Relaxed surfaces of LaGa2 (P6/mmm)

Miller indices refer to the conventional cell with roughly a = 4.3 Å, c = 4.4 Å. A slab's termination, or an adsorbate's site, needn't be the most stable one. Unless it was free, the lattice is the bulk crystal's, which may come from another functional.

A (10-11) slab (12 Ga and 6 La atoms), relaxed in PBEsol:
18
Lattice="4.2752 0 0 2.1376 5.7316 0 0 0 30.7136" pbc="T T F"
Ga 2.138 1.237 8.026
La 4.275 3.42 8.275
Ga 4.275 0.208 8.806
Ga 2.138 4.135 10.558
La 2.138 0.902 11.168
Ga 4.275 3.437 11.607
Ga 4.275 1.8 13.456
La 2.138 4.285 13.932
Ga 2.138 1.041 14.431
Ga 4.275 5.144 16.282
La 4.275 1.9 16.782
Ga 2.138 4.385 17.257
Ga 2.138 2.748 19.107
La 4.275 5.283 19.546
Ga 4.275 2.05 20.156
Ga 4.275 0.246 21.907
La 2.138 2.766 22.438
Ga 4.275 4.948 22.688

A (11-22) slab (40 Ga and 20 La atoms), relaxed in PBEsol:
60
Lattice="6.1172 0 0 0 14.8096 0 0 0 30.929" pbc="T T F"
La 4.823 11.107 7.923
Ga 2.021 9.857 8.105
Ga 2.021 12.357 8.105
La 3.194 0.041 9.339
La 3.194 7.364 9.339
Ga 0.203 8.647 9.376
Ga 0.203 13.567 9.376
Ga 0.369 1.217 9.549
Ga 0.369 6.187 9.549
La 1.626 3.702 10.832
Ga 4.621 9.845 10.801
Ga 4.621 12.369 10.801
Ga 4.799 2.454 10.943
Ga 4.799 4.951 10.943
La 1.56 11.107 11.009
Ga 3.165 1.242 12.369
Ga 3.165 6.163 12.369
Ga 3.202 8.632 12.41
Ga 3.202 13.582 12.41
La 0.108 7.432 12.462
La 0.108 14.783 12.462
Ga 1.678 2.475 13.915
La 4.74 3.702 13.911
Ga 1.678 4.929 13.915
La 4.772 11.107 13.905
Ga 1.715 9.87 13.956
Ga 1.715 12.345 13.956
La 3.271 0.028 15.464
Ga 0.212 1.25 15.464
Ga 0.212 6.155 15.464
La 3.271 7.377 15.464
Ga 0.212 8.633 15.464
Ga 0.212 13.581 15.464
Ga 4.864 2.475 17.014
La 1.802 3.702 17.018
Ga 4.864 4.929 17.014
Ga 4.827 9.87 16.973
La 1.771 11.107 17.024
Ga 4.827 12.345 16.973
La 0.317 7.432 18.467
Ga 3.34 8.632 18.519
Ga 3.34 13.582 18.519
La 0.317 14.783 18.467
Ga 3.378 1.242 18.56
Ga 3.378 6.163 18.56
La 4.982 11.107 19.92
Ga 1.743 2.454 19.986
Ga 1.743 4.951 19.986
La 4.917 3.702 20.097
Ga 1.921 9.845 20.128
Ga 1.921 12.369 20.128
Ga 0.056 1.217 21.379
Ga 0.056 6.187 21.379
La 3.349 0.041 21.59
La 3.349 7.364 21.59
Ga 0.222 8.647 21.553
Ga 0.222 13.567 21.553
Ga 4.521 9.857 22.824
Ga 4.521 12.357 22.824
La 1.72 11.107 23.006

A (21-32) slab (20 Ga and 10 La atoms), relaxed in PBEsol with the first 12 atoms held:
30
Lattice="6.1172 0 0 -0.1417 9.6037 0 0 0 27.0354" pbc="T T F"
Ga 1.281 8.718 11.356
La 2.846 5.842 11.749
Ga 4.411 2.965 12.142
Ga 5.905 4.89 12.535
La 1.352 2.013 12.928
Ga 2.775 8.74 13.321
Ga 4.411 1.062 13.714
La 5.834 7.789 14.107
Ga 1.281 4.912 14.5
Ga 2.775 6.837 14.893
La 4.34 3.96 15.286
Ga 5.905 1.084 15.679
Ga 3.33 2.047 8.275
La 1.39 7.706 8.387
Ga 2.689 4.86 8.556
Ga 4.296 6.842 8.972
La 5.894 3.85 9.34
Ga 1.292 1.05 9.67
La 4.464 0.047 10.513
Ga 2.631 3.141 10.466
Ga 5.892 6.755 10.909
Ga 1.294 3.047 16.126
La 2.864 0.151 16.522
Ga 4.555 6.661 16.57
Ga 5.894 8.752 17.365
La 1.292 5.952 17.695
Ga 2.89 2.96 18.063
Ga 4.497 4.942 18.479
La 5.797 2.096 18.649
Ga 3.856 7.755 18.76

A (20-23) slab (40 Ga and 20 La atoms), relaxed in PBEsol:
60
Lattice="4.2752 0 0 0 28.2802 0 0 0 27.0962" pbc="T T F"
La 0 0.419 8.049
Ga 0 3.753 8.396
Ga 2.138 18.208 8.618
Ga 2.138 2.515 8.788
La 0 20.198 8.933
La 2.138 5.8 8.987
Ga 0 17.078 9.297
Ga 2.138 9.21 9.421
Ga 0 23.467 9.457
Ga 0 8.075 10.046
La 0 11.255 10.044
La 2.138 25.481 10
Ga 2.138 22.323 10.143
Ga 2.138 0.416 10.241
Ga 0 14.703 10.461
Ga 2.138 13.591 11.051
Ga 0 27.765 11.097
Ga 2.138 20.02 11.216
Ga 0 5.92 11.329
La 0 2.691 11.401
La 2.138 16.752 11.449
Ga 2.138 5.061 12.272
Ga 0 19.221 12.296
Ga 0 25.624 12.335
Ga 2.138 11.517 12.419
La 2.138 8.253 12.469
La 0 22.419 12.505
Ga 0 10.696 13.372
Ga 2.138 24.903 13.381
La 2.138 28.125 13.529
La 0 13.894 13.568
Ga 2.138 3.043 13.724
Ga 0 17.116 13.715
La 0 5.486 14.627
La 2.138 19.6 14.592
Ga 0 2.222 14.678
Ga 0 8.678 14.825
Ga 2.138 16.395 14.761
Ga 2.138 22.798 14.801
La 0 25.267 15.648
La 2.138 11.048 15.695
Ga 2.138 7.819 15.767
Ga 0 21.999 15.881
Ga 0 0.148 16.045
Ga 2.138 14.254 15.999
Ga 2.138 27.317 16.635
Ga 0 13.323 16.855
Ga 2.138 5.664 17.05
Ga 0 19.696 16.953
La 2.138 2.484 17.052
La 0 16.538 17.096
Ga 2.138 18.552 17.639
Ga 0 4.529 17.676
Ga 2.138 24.941 17.799
La 0 7.939 18.109
La 2.138 21.821 18.163
Ga 0 11.224 18.308
Ga 0 23.812 18.478
Ga 2.138 9.986 18.7
La 2.138 13.32 19.047

A (11-22) slab (20 Ga and 10 La atoms), relaxed in PBEsol:
30
Lattice="6.1172 0 0 0 7.4048 0 0 0 29.4001" pbc="T T F"
La 4.736 3.702 7.893
Ga 1.919 2.474 8.028
Ga 1.919 4.931 8.028
La 3.136 0 9.314
Ga 0.171 1.246 9.381
Ga 0.171 6.159 9.381
Ga 4.661 2.452 10.829
Ga 4.661 4.953 10.829
La 1.587 3.702 10.987
La 0.128 0 12.405
Ga 3.186 1.227 12.396
Ga 3.186 6.177 12.396
La 4.764 3.702 13.894
Ga 1.72 2.463 13.956
Ga 1.72 4.942 13.956
Ga 0.199 1.239 15.444
Ga 0.199 6.165 15.444
La 3.272 0 15.507
Ga 4.85 2.475 17.004
La 1.791 3.702 16.995
Ga 4.85 4.93 17.004
La 0.332 0 18.413
Ga 3.375 1.251 18.571
Ga 3.375 6.154 18.571
Ga 1.748 2.457 20.019
Ga 1.748 4.948 20.019
La 4.901 3.702 20.086
Ga -0.001 1.228 21.372
Ga -0.001 6.176 21.372
La 3.3 0 21.507

A (21-30) slab (40 Ga and 20 La atoms), relaxed in PBEsol:
60
Lattice="8.7507 0 0 0 11.311 0 0 0 29.6337" pbc="T T F"
La 0 11.135 7.986
Ga 1.683 8.561 8.524
Ga 7.068 8.561 8.524
Ga 2.734 6.252 8.573
Ga 6.017 6.252 8.573
La 0 4.256 9.224
La 4.375 3.804 9.269
Ga 1.714 1.694 9.555
Ga 7.037 1.694 9.555
Ga 2.142 10.557 10.12
Ga 6.609 10.557 10.12
La 4.375 8.197 10.592
Ga 2.183 5.657 11.032
Ga 6.568 5.657 11.032
La 0 7.989 10.968
Ga 2.252 3.181 11.518
Ga 6.499 3.181 11.518
La 4.375 0.793 12.032
La 0 0.784 12.137
Ga 2.184 9.707 12.487
Ga 6.567 9.707 12.487
Ga 2.399 7.256 12.956
Ga 6.352 7.256 12.956
La 0 4.844 13.345
La 4.375 4.791 13.378
Ga 2.094 2.423 13.894
Ga 6.656 2.423 13.894
Ga 2.324 0.015 14.375
Ga 6.426 0.015 14.375
La 0 8.88 14.752
La 4.375 8.895 14.882
Ga 2.051 6.448 15.259
Ga 6.7 6.448 15.259
Ga 2.281 4.04 15.74
Ga 6.469 4.04 15.74
La 4.375 1.62 16.289
La 0 1.673 16.255
Ga 1.977 10.518 16.677
Ga 6.774 10.518 16.677
Ga 2.191 8.067 17.147
Ga 6.559 8.067 17.147
La 4.375 5.679 17.497
La 0 5.67 17.602
Ga 2.123 3.283 18.116
Ga 6.627 3.283 18.116
Ga 2.192 0.806 18.602
Ga 6.558 0.806 18.602
La 4.375 9.786 18.666
La 0 9.577 19.042
Ga 2.234 7.218 19.514
Ga 6.517 7.218 19.514
Ga 2.661 4.769 20.079
Ga 6.089 4.769 20.079
La 4.375 2.208 20.41
La 0 2.659 20.365
Ga 1.641 0.211 21.061
Ga 7.109 0.211 21.061
Ga 2.693 9.213 21.11
Ga 6.058 9.213 21.11
La 4.375 6.639 21.647

A (22-41) slab (40 Ga and 20 La atoms), relaxed in PBEsol:
60
Lattice="9.7391 0 0 4.1092 13.6977 0 0 0 26.0226" pbc="T T F"
Ga 8.876 10.283 8.047
Ga 7.976 12.621 8.029
La 3.862 1.888 8.406
La 11.001 8.206 8.407
Ga 11.314 11.298 8.67
Ga 10.401 13.65 8.659
Ga 5.13 4.781 8.838
Ga 4.217 7.081 8.829
La 5.097 10.08 9.363
La 7.845 3.234 9.461
Ga 1.127 1.897 9.819
Ga 8.068 8.591 9.841
Ga 6.185 13.288 9.81
Ga 9.058 6.294 9.878
La 2.068 4.846 10.433
La 8.912 11.691 10.842
Ga 5.954 1.117 10.892
Ga 4.95 3.389 10.941
Ga 3.064 7.908 10.925
Ga 11.983 10.26 10.881
La 12.859 13.316 11.302
La 6.033 6.459 11.495
Ga 6.921 9.497 11.919
Ga 5.929 11.841 11.879
Ga 9.821 2.673 11.952
Ga 8.92 4.987 11.995
La 2.983 1.219 12.522
La 9.931 8.09 12.532
Ga 3.919 4.256 12.99
Ga 3.002 6.592 13.005
Ga 11.025 11.182 13.018
Ga 10.108 13.518 13.032
La 6.934 2.857 13.501
La 4.096 9.683 13.491
Ga 5.107 12.786 14.027
Ga 9.835 1.403 14.071
Ga 8.097 5.933 14.144
Ga 7.105 8.277 14.104
La 7.993 11.315 14.528
La 10.906 4.458 14.721
Ga 4.967 0.687 15.081
Ga 3.963 2.959 15.131
Ga 11.782 7.514 15.142
Ga 10.962 9.865 15.097
La 5.115 6.083 15.181
La 11.958 12.927 15.589
Ga 4.968 11.479 16.144
Ga 8.79 2.179 16.203
Ga 7.842 4.486 16.213
Ga 5.958 9.182 16.181
La 2.072 0.842 16.561
La 8.929 7.694 16.66
Ga 9.809 10.692 17.194
Ga 8.896 12.993 17.185
Ga 3.625 4.123 17.363
Ga 2.712 6.476 17.353
La 6.056 2.188 17.616
La 3.025 9.568 17.615
Ga 6.05 5.153 17.994
Ga 5.15 7.491 17.976

A (0001) slab (8 Ga and 4 La atoms), relaxed in PBEsol with the first 6 atoms held:
12
Lattice="4.2752 0 0 -2.1376 3.7024 0 0 0 30.9536" pbc="T T F"
La 0 0 12.195
Ga 2.138 1.234 14.383
Ga 0 2.468 14.383
La 0 0 16.571
Ga 2.138 1.234 18.758
Ga 0 2.468 18.758
La 0 0 7.965
Ga 2.138 1.234 9.96
Ga 0 2.468 9.96
La 0 0 20.997
Ga 2.138 1.234 22.85
Ga 0 2.468 22.85

A (11-21) slab (32 Ga and 16 La atoms), relaxed in PBEsol with the first 18 atoms held:
48
Lattice="6.1172 0 0 2.8461 11.789 0 0 0 30.0446" pbc="T T F"
Ga 1.565 1.911 12.622
Ga 3.059 3.876 12.622
Ga 6.046 7.806 12.622
Ga 7.54 9.77 12.622
La 6.117 4.651 13.582
La 4.482 10.546 13.582
Ga 6.188 1.496 14.542
Ga 3.059 5.426 14.542
Ga 4.553 7.391 14.542
Ga 7.54 11.321 14.542
La 3.129 2.272 15.502
La 7.611 8.166 15.502
Ga 6.188 3.047 16.463
Ga 1.565 5.012 16.463
Ga 4.553 8.941 16.463
Ga 6.046 10.906 16.463
La 4.623 5.787 17.423
La 2.988 11.681 17.423
La 4.519 5.872 8.048
La 2.883 11.76 8.045
Ga 3.202 0.631 8.749
Ga 4.735 2.641 8.742
Ga 7.684 6.52 8.741
Ga 3.091 8.537 8.747
La 1.519 3.497 9.719
La 5.999 9.392 9.734
Ga 1.599 0.373 10.683
Ga 4.544 4.255 10.68
Ga 6.082 6.269 10.681
Ga 2.915 10.149 10.683
La 4.637 1.127 11.69
La 3.003 7.02 11.693
Ga 3.15 0.675 18.416
Ga 7.653 6.587 18.376
Ga 3.095 8.504 18.405
Ga 4.698 2.671 18.461
La 1.714 3.416 19.124
La 6.131 9.227 19.121
Ga 1.368 0.525 20.409
Ga 2.758 10.115 20.356
Ga 4.718 4.213 20.565
Ga 6.512 6.219 20.596
La 4.413 0.847 21.246
La 3.543 7.225 21.309
Ga 4.969 10.263 21.715
Ga 6.671 2.744 21.886
Ga 2.333 4.567 21.883
Ga 7.051 8.709 22.195
